Relaxed point defects in Hf2As2O9 (Cmce)

Each is one defect in a periodic cell, named by the atoms that it adds and removes. Nearby atoms may have rearranged, and its site needn't be the most stable one. Unless it was free, the lattice is the bulk crystal's, which may come from another functional.

One O vacancy (As16Hf16O71), relaxed in r2SCAN:
103
Lattice="6.7154 -8.9473 0 -6.7154 -8.9473 0 0 -17.8945 -12.2437" pbc="T T T"
O 0 -26.825 -12.237
O 0 -17.925 -12.225
Hf 0 -34.068 -11.61
Hf -3.307 -29.498 -11.547
Hf 3.307 -29.498 -11.547
Hf 0 -25.035 -11.533
O -1.209 -29.568 -11.251
O 1.209 -29.568 -11.251
O -2.153 -25.07 -11.234
O 2.153 -25.07 -11.234
O -4.597 -25.036 -11.214
O 4.597 -25.036 -11.214
O -1.218 -20.609 -11.249
O 1.218 -20.609 -11.249
O -3.411 -27.526 -10.776
O 3.411 -27.526 -10.776
O 0 -23.07 -10.779
As 0 -30.631 -10.454
As -3.374 -25.925 -10.396
As 3.374 -25.925 -10.396
As 0 -21.463 -10.405
O 0 -25.711 -9.589
O -3.341 -21.24 -9.601
O 3.341 -21.24 -9.601
O 0 -16.531 -9.586
O 0 -30.117 -8.823
O -3.367 -25.703 -8.764
O 3.367 -25.703 -8.764
O 0 -21.252 -8.768
As 0 -25.924 -7.954
As -3.35 -21.455 -7.968
As 3.35 -21.455 -7.968
As 0 -16.954 -7.98
O 0 -18.581 -7.73
O 0 -27.518 -7.561
O -3.355 -23.06 -7.593
O 3.355 -23.06 -7.593
O -1.218 -25.047 -7.135
O 1.218 -25.047 -7.135
O -4.568 -20.594 -7.134
O -2.136 -20.586 -7.134
O 2.136 -20.586 -7.134
O 4.568 -20.594 -7.134
O -1.218 -16.124 -7.116
O 1.218 -16.124 -7.116
Hf 0 -11.621 -6.893
Hf 0 -20.548 -6.82
Hf -3.36 -16.072 -6.807
Hf 3.36 -16.072 -6.807
O 0 -22.348 -6.116
O -3.365 -17.88 -6.125
O 3.365 -17.88 -6.125
O 0 -13.418 -6.135
Hf 0 -24.172 -5.434
Hf -3.374 -19.687 -5.43
Hf 3.374 -19.687 -5.43
Hf 0 -15.213 -5.434
O -1.216 -19.632 -5.135
O 1.216 -19.632 -5.135
O -4.577 -15.181 -5.104
O -2.141 -15.166 -5.114
O 2.141 -15.166 -5.114
O 4.577 -15.181 -5.104
O -1.222 -10.71 -5.115
O 1.222 -10.71 -5.115
O 0 -8.243 -4.663
O 0 -17.176 -4.631
O -3.381 -12.702 -4.635
O 3.381 -12.702 -4.635
As 0 -18.784 -4.282
As -3.36 -14.309 -4.277
As 3.36 -14.309 -4.277
As 0 -9.855 -4.277
O 0 -14.579 -3.458
O -3.371 -10.047 -3.477
O 3.371 -10.047 -3.477
O 0 -5.597 -3.48
O 0 -19.035 -2.648
O -3.336 -14.545 -2.643
O 3.336 -14.545 -2.643
O 0 -10.068 -2.64
As 0 -14.299 -1.84
As -3.374 -9.838 -1.841
As 3.374 -9.838 -1.841
As 0 -5.404 -1.847
O 0 -12.694 -1.507
O -3.423 -8.234 -1.455
O 3.423 -8.234 -1.455
O 0 -3.795 -1.479
O -1.203 -15.142 -0.951
O 1.203 -15.142 -0.951
O -4.581 -10.725 -1.016
O -2.143 -10.677 -1.004
O 2.143 -10.677 -1.004
O 4.581 -10.725 -1.016
O -1.22 -6.255 -1.014
O 1.22 -6.255 -1.014
Hf -3.349 -6.269 -0.69
Hf 3.349 -6.269 -0.69
Hf 0 -1.881 -0.71
Hf 0 -10.759 -0.638
O -3.351 -4.468 -0.002
O 3.351 -4.468 -0.002
